Relaxed point defects in Pd3Sb2P (Cmc21)

Each is one defect in a periodic cell, named by the atoms that it adds and removes. Nearby atoms may have rearranged, and its site needn't be the most stable one. Unless it was free, the lattice is the bulk crystal's, which may come from another functional.

One interstitial H atom (HP6Pd18Sb12), relaxed in r2SCAN with the lattice free:
37
Lattice="0 6.8202 -5.6656 5.9444 10.2504 -16.973 0.0002 20.5009 -33.9461" pbc="T T T"
Pd 4.462 33.824 -50.837
Sb 3.928 29.549 -44.133
Pd 4.433 27.539 -42.386
Sb 3.95 25.056 -41.263
Pd 4.115 27.245 -39.608
Sb 1.968 26.093 -38.516
Pd 1.529 24.193 -36.653
Sb 2.032 21.612 -35.64
Pd 0 20.895 -33.894
Pd 1.482 23.574 -33.864
Sb 3.881 22.882 -32.757
P 0 22.575 -32.193
Pd 0 20.111 -31.184
Pd 4.358 20.797 -31.037
Sb 3.975 18.231 -30.084
P 0 18.293 -29.362
Pd 0 20.495 -28.446
Pd 4.402 20.136 -28.199
Sb 2.015 19.299 -27.16
Pd 1.511 17.288 -25.413
Sb 1.994 14.806 -24.29
Pd 1.828 16.995 -22.635
Sb 3.976 15.842 -21.543
H 0 14.918 -20.963
Pd 0 13.101 -19.674
Pd 4.415 13.943 -19.679
Sb 3.911 11.361 -18.667
P 0 11.447 -18.009
Sb 2.062 12.632 -15.784
P 0 9.524 -15.533
Pd 1.586 10.547 -14.064
Sb 1.969 7.981 -13.111
Pd 0 7.266 -11.202
Pd 1.541 9.886 -11.226
P 0 9 -9.564
Pd 0 6.338 -8.337
P -0.001 4.603 -6.701
